Relaxed structures from a DFT study of the Σ3 (110)/(114)[1-10] asymmetric tilt grain boundary in CsCl-type RhAl

They can include metastable forms and reference structures, such as a clean host or a free molecule. Learned potentials proposed many of the starting structures, and made any amorphous part.

One form of the boundary (39 Al and 39 Rh atoms), relaxed in r2SCAN:
78
Lattice="4.2123 0 0 0 8.9356 -0.0027 2.1061 -0.5649 28.2142" pbc="T T T"
Al 0 0 0
Rh 2.106 1.488 0.004
Al 4.212 2.978 0.005
Rh 2.106 4.468 0
Rh 2.106 7.439 -0.004
Al 2.106 -0.003 2.118
Rh 4.212 1.489 2.102
Al 2.106 2.985 2.113
Rh 4.212 4.47 2.089
Al 2.106 5.955 2.107
Rh 4.212 7.446 2.089
Al 4.212 -0.019 4.241
Rh 2.106 1.491 4.185
Al 4.212 2.976 4.229
Rh 2.106 4.475 4.172
Al 4.212 5.984 4.232
Rh 2.106 7.437 4.178
Al 2.106 0.005 6.242
Rh 4.212 4.488 6.222
Rh 4.212 1.518 6.298
Rh 4.212 7.449 6.287
Al 2.106 3.021 6.382
Al 2.106 5.88 6.509
Al 4.212 3.131 8.261
Rh 2.106 7.594 8.264
Al 2.106 1.135 8.751
Rh 4.212 5.592 8.859
Al 4.212 8.121 9.416
Rh 2.106 3.565 9.556
Al 2.106 6.069 10.199
Rh 4.212 1.625 10.256
Al 4.212 4.162 10.922
Rh 2.106 8.623 10.96
Al 2.106 2.167 11.628
Rh 4.212 6.643 11.655
Al 4.212 0.184 12.34
Rh 2.106 4.658 12.357
Al 2.106 7.148 13.035
Rh 4.212 2.687 13.065
Rh 2.106 0.704 13.755
Al 4.212 5.174 13.75
Al 2.106 3.189 14.464
Rh 4.212 7.658 14.459
Rh 2.106 5.676 15.149
Al 4.212 1.214 15.179
Rh 4.212 3.704 15.857
Al 2.106 8.179 15.874
Rh 2.106 1.719 16.559
Al 4.212 6.195 16.586
Rh 4.212 -0.261 17.254
Al 2.106 4.2 17.293
Al 4.212 2.293 18.015
Rh 2.106 6.737 17.958
Rh 4.212 4.797 18.658
Al 2.106 0.241 18.798
Rh 2.106 2.77 19.355
Al 4.212 7.228 19.463
Rh 4.212 0.769 19.95
Al 2.106 5.231 19.953
Al 4.212 2.482 21.705
Al 4.212 5.342 21.832
Rh 2.106 0.913 21.927
Rh 2.106 6.845 21.916
Rh 2.106 3.874 21.992
Al 4.212 8.357 21.972
Rh 4.212 0.926 24.036
Al 2.106 2.378 23.982
Rh 4.212 3.887 24.042
Al 2.106 5.386 23.985
Rh 4.212 6.871 24.029
Al 2.106 8.381 23.973
Rh 2.106 0.916 26.125
Al 4.212 2.408 26.107
Rh 2.106 3.892 26.125
Al 4.212 5.377 26.101
Rh 2.106 6.873 26.112
Al 4.212 8.366 26.096
Al 2.106 5.385 28.209

One form of the boundary (43 Al and 43 Rh atoms), relaxed in r2SCAN:
86
Lattice="4.2123 0 0 0 8.9356 0.0019 -2.1061 -2.1166 31.0989" pbc="T T T"
Rh 1.053 0.003 1.045
Rh 1.053 5.956 1.038
Al 3.159 1.492 1.062
Rh 1.053 2.976 1.055
Al 3.159 4.471 1.057
Al 3.159 7.442 1.057
Rh 3.159 0.001 3.147
Rh 3.159 2.981 3.149
Rh 3.159 5.957 3.13
Al 1.053 1.482 3.179
Al 1.053 4.459 3.167
Al 1.053 7.461 3.155
Rh 1.053 2.975 5.24
Rh 1.053 5.971 5.195
Rh 1.053 -0.014 5.257
Al 3.159 1.509 5.27
Al 3.159 7.404 5.304
Al 3.159 4.494 5.351
Al 1.053 4.542 7.217
Rh 3.159 0.004 7.266
Rh 3.159 2.925 7.318
Al 1.053 7.388 7.396
Al 1.053 1.383 7.759
Rh 3.159 5.472 8.54
Rh 1.053 3.381 9.303
Al 3.159 7.838 9.366
Rh 3.159 1.356 9.897
Al 1.053 5.853 9.93
Al 3.159 3.861 10.542
Rh 1.053 -0.627 10.682
Al 1.053 1.859 11.27
Rh 3.159 6.357 11.37
Al 3.159 -0.053 12.018
Rh 1.053 4.378 12.06
Rh 3.159 2.404 12.733
Al 1.053 6.874 12.737
Al 3.159 4.877 13.433
Rh 1.053 0.436 13.466
Al 1.053 2.904 14.133
Rh 3.159 7.377 14.147
Al 3.159 0.93 14.844
Rh 1.053 5.39 14.844
Al 1.053 -1.055 15.55
Rh -1.053 3.413 15.55
Rh 1.053 1.435 16.255
Al -1.053 5.895 16.255
Rh -1.053 -0.552 16.952
Al 1.053 3.921 16.966
Rh 1.053 6.389 17.634
Al -1.053 1.948 17.666
Al 1.053 -0.048 18.362
Rh -1.053 4.422 18.366
Rh 1.053 2.447 19.039
Al -1.053 6.879 19.081
Rh -1.053 0.469 19.73
Al 1.053 4.967 19.829
Rh 1.053 7.453 20.418
Al -1.053 2.965 20.557
Al 1.053 0.972 21.17
Rh -1.053 5.469 21.202
Al -1.053 -1.012 21.733
Rh 1.053 3.444 21.796
Rh -1.053 1.354 22.559
Al 1.053 5.443 23.341
Al 1.053 -0.562 23.704
Rh -1.053 3.901 23.782
Rh -1.053 6.821 23.833
Al 1.053 2.284 23.882
Al -1.053 2.331 25.749
Al -1.053 -0.579 25.796
Al -1.053 5.317 25.829
Rh 1.053 6.839 25.843
Rh 1.053 0.854 25.904
Rh 1.053 3.85 25.859
Al 1.053 -0.635 27.944
Al 1.053 2.367 27.932
Al 1.053 5.343 27.921
Rh -1.053 0.869 27.97
Rh -1.053 3.845 27.951
Rh -1.053 6.825 27.952
Al -1.053 -0.616 30.042
Al -1.053 2.354 30.043
Rh 1.053 3.849 30.045
Al -1.053 5.334 30.037
Rh 1.053 0.869 30.061
Rh 1.053 6.823 30.054

One form of the boundary (90 Al and 90 Rh atoms), relaxed in r2SCAN:
180
Lattice="8.4246 0 0.0006 0 8.9356 0.0003 -2.1155 -0.3394 32.4632" pbc="T T T"
Rh 1.057 0.002 1.048
Rh 5.262 0 1.046
Al 7.372 1.485 1.049
Rh 1.053 2.979 1.048
Rh 5.265 2.978 1.036
Rh 5.271 5.956 1.047
Al 3.159 1.486 1.056
Al 3.156 4.464 1.057
Al 7.375 4.468 1.059
Rh 1.048 5.957 1.054
Al 3.158 7.45 1.057
Al 7.373 7.455 1.057
Rh 3.165 -0.003 3.136
Rh 7.366 0.01 3.128
Rh 3.161 2.974 3.137
Rh 7.37 2.972 3.127
Rh 3.157 5.953 3.128
Rh 7.374 5.966 3.142
Al 1.052 1.518 3.178
Al 5.266 1.503 3.168
Al 1.052 4.457 3.198
Al 5.266 4.455 3.163
Al 1.049 7.438 3.184
Al 5.268 7.438 3.166
Rh 1.044 0.021 5.176
Rh 5.287 0.006 5.211
Rh 5.27 2.96 5.221
Al 3.159 4.48 5.235
Al 7.369 4.475 5.199
Rh 5.301 5.966 5.216
Al 3.118 1.418 5.345
Rh 1.052 2.993 5.26
Rh 1.004 5.98 5.263
Al 3.153 7.447 5.312
Al 7.423 1.468 5.39
Al 7.379 7.499 5.37
Rh 3.198 2.99 7.219
Al 5.151 7.481 7.207
Al 1.17 7.626 7.235
Al 5.242 1.393 7.349
Rh 7.304 3.155 7.254
Rh 3.156 5.842 7.275
Al 7.417 5.702 7.728
Rh 1.031 1.193 7.816
Al 5.168 4.037 8.209
Al 1.106 3.806 8.282
Rh 7.323 8.174 8.456
Rh 3.201 8.241 8.645
Al 7.421 1.72 9.212
Rh 1.063 6.193 9.237
Al 3.1 1.725 9.253
Rh 5.256 6.252 9.29
Rh 3.163 4.247 9.903
Rh 7.351 4.244 9.908
Al 1.03 8.725 9.878
Al 5.287 8.743 9.905
Rh 1.04 2.288 10.629
Rh 5.273 2.264 10.585
Al 3.151 6.724 10.59
Al 7.378 6.743 10.558
Rh 7.366 0.301 11.326
Al 5.259 4.747 11.29
Al 1.045 4.751 11.28
Rh 3.161 0.313 11.359
Al 3.166 2.803 11.979
Al 7.357 2.792 11.995
Rh 1.042 7.263 12.029
Rh 5.27 7.262 12.056
Al 1.052 0.813 12.706
Al 5.261 0.823 12.702
Rh 3.154 5.275 12.727
Rh 7.368 5.271 12.716
Rh 1.049 3.293 13.422
Rh 5.261 3.302 13.437
Al 3.157 7.758 13.417
Al 7.367 7.758 13.416
Rh 3.157 1.318 14.132
Rh 7.367 1.315 14.129
Al 1.048 5.776 14.112
Al 5.262 5.778 14.121
Al 3.155 3.796 14.821
Al 7.368 3.797 14.819
Rh 1.049 8.265 14.831
Rh 5.263 8.269 14.839
Al 1.049 1.814 15.525
Al 5.263 1.816 15.529
Rh 3.155 6.28 15.531
Rh 7.369 6.278 15.526
Al -1.056 -0.169 16.232
Al 3.156 -0.169 16.232
Rh 1.049 4.296 16.222
Rh 5.263 4.302 16.241
Rh -1.057 2.32 16.938
Rh 3.157 2.318 16.933
Al 1.049 6.781 16.934
Al 5.262 6.783 16.938
Rh 1.048 0.328 17.624
Rh 5.263 0.332 17.633
Al -1.057 4.801 17.644
Al 3.157 4.801 17.642
Al 1.049 2.819 18.343
Rh -1.055 7.283 18.334
Rh 3.154 7.28 18.331
Al 5.264 2.821 18.352
Al -1.056 0.839 19.047
Al 3.154 0.839 19.046
Rh 1.05 5.295 19.026
Rh 5.262 5.304 19.041
Rh -1.056 3.326 19.748
Rh 3.158 3.322 19.736
Al 1.05 7.775 19.761
Al 5.259 7.784 19.757
Rh 1.042 1.335 20.407
Rh 5.27 1.334 20.434
Al -1.046 5.806 20.469
Al 3.145 5.794 20.484
Rh -1.055 8.297 21.137
Rh 3.151 8.284 21.104
Al 1.052 3.85 21.174
Al 5.266 3.846 21.183
Rh 5.272 6.309 21.834
Al -1.066 1.854 21.906
Al 3.161 1.873 21.873
Rh 1.038 6.333 21.878
Al 1.024 -0.145 22.558
Al 5.282 -0.128 22.586
Rh 3.149 4.35 22.561
Rh -1.039 4.353 22.555
Rh 1.056 2.345 23.174
Rh 5.248 2.404 23.227
Al 3.211 6.872 23.21
Al -1.109 6.878 23.251
Rh 3.111 0.356 23.819
Rh -1.012 0.424 24.007
Al 5.206 4.791 24.181
Al 1.144 4.56 24.254
Rh 5.281 7.404 24.648
Al -1.105 2.895 24.735
Al 1.069 7.204 25.115
Al 5.141 0.971 25.228
Rh 3.156 2.756 25.188
Rh -0.993 5.442 25.21
Rh 3.114 5.607 25.245
Al 1.161 1.116 25.257
Al -1.067 1.098 27.094
Al -1.112 7.13 27.074
Al 3.194 7.179 27.118
Al 3.159 1.15 27.151
Rh 1.011 2.631 27.247
Rh 5.308 2.617 27.2
Al 3.153 4.117 27.228
Rh 1.042 5.637 27.242
Rh 5.259 5.604 27.203
Al -1.058 4.123 27.264
Rh 1.025 8.591 27.253
Rh 5.268 8.577 27.288
Al 1.043 1.159 29.297
Al 5.262 1.159 29.28
Rh -1.062 2.631 29.321
Rh 3.154 2.644 29.336
Al 1.045 4.142 29.301
Al 5.26 4.14 29.266
Rh -1.058 5.626 29.336
Rh 3.151 5.623 29.326
Al 1.045 7.094 29.295
Al 5.26 7.079 29.286
Rh -1.054 8.587 29.336
Rh 3.146 8.601 29.327
Al -1.062 1.143 31.406
Al 3.154 1.147 31.406
Rh 1.04 2.641 31.416
Rh 5.263 2.64 31.409
Al -1.063 4.129 31.404
Al 3.155 4.133 31.406
Rh 1.046 5.619 31.428
Rh 5.259 5.618 31.416
Al -1.06 7.113 31.414
Al 3.153 7.111 31.407
Rh 1.049 8.598 31.417
Rh 5.255 8.595 31.415

One form of the boundary (43 Al and 43 Rh atoms), relaxed in r2SCAN:
86
Lattice="4.2123 0 0 0 8.9356 -0.0018 2.1061 -2.7267 31.0763" pbc="T T T"
Rh 2.106 0 0
Al 0 4.468 0
Rh 2.106 5.955 0.021
Al 4.212 7.445 0.01
Rh 4.212 -0.002 2.093
Al 2.106 1.488 2.081
Rh 4.212 2.978 2.07
Al 2.106 4.467 2.117
Rh 4.212 5.96 2.129
Al 2.106 7.451 2.127
Rh 2.106 2.965 4.124
Rh 2.106 0.011 4.167
Al 4.212 1.473 4.207
Al 4.212 4.492 4.234
Rh 2.106 5.97 4.24
Al 4.212 7.431 4.282
Rh 4.212 2.984 6.171
Al 2.106 4.346 6.213
Rh 4.212 0.027 6.259
Al 2.106 7.581 6.273
Rh 4.212 5.919 6.521
Al 2.106 1.505 6.703
Al 2.106 6.016 8.312
Rh 4.212 1.569 8.43
Al 4.212 4.035 8.641
Rh 2.106 -0.441 8.729
Al 2.106 2.12 9.579
Rh 4.212 6.487 9.556
Al 4.212 0.005 10.223
Rh 2.106 4.541 10.284
Al 2.106 7.066 10.917
Rh 4.212 2.6 11.049
Al 4.212 5.064 11.639
Rh 2.106 0.587 11.674
Al 2.106 3.085 12.386
Rh 4.212 7.542 12.368
Al 4.212 1.099 13.056
Rh 2.106 5.577 13.095
Al 2.106 -0.883 13.765
Rh 4.212 3.598 13.805
Rh 2.106 1.601 14.485
Al 4.212 6.075 14.481
Rh 4.212 -0.382 15.174
Al 2.106 4.096 15.192
Al 4.212 2.106 15.884
Rh 2.106 6.585 15.901
Al 2.106 0.127 16.595
Rh 4.212 4.602 16.591
Rh 2.106 2.605 17.271
Al 4.212 7.085 17.311
Rh 4.212 0.625 17.981
Al 2.106 5.104 18.02
Rh 2.106 -1.339 18.708
Al 4.212 3.118 18.69
Al 2.106 1.138 19.436
Rh 4.212 5.615 19.402
Rh 2.106 3.603 20.027
Al 4.212 -0.863 20.159
Rh 4.212 1.661 20.791
Al 2.106 6.198 20.853
Rh 2.106 -0.284 21.52
Al 4.212 4.083 21.496
Rh 4.212 6.644 22.347
Al 2.106 2.167 22.435
Rh 2.106 4.634 22.646
Al 4.212 0.187 22.764
Al 4.212 4.698 24.373
Rh 2.106 0.283 24.555
Al 4.212 -1.378 24.803
Rh 2.106 6.176 24.817
Al 4.212 1.856 24.863
Rh 2.106 3.219 24.905
Al 2.106 -1.229 26.793
Rh 4.212 0.233 26.835
Al 2.106 1.71 26.842
Al 2.106 4.729 26.869
Rh 4.212 6.192 26.908
Rh 4.212 3.238 26.952
Al 4.212 -1.249 28.949
Rh 2.106 0.242 28.946
Al 4.212 1.736 28.959
Rh 2.106 3.225 29.006
Al 4.212 4.715 28.994
Rh 2.106 6.205 28.983
Al 2.106 -1.242 31.065
Rh 4.212 0.248 31.054
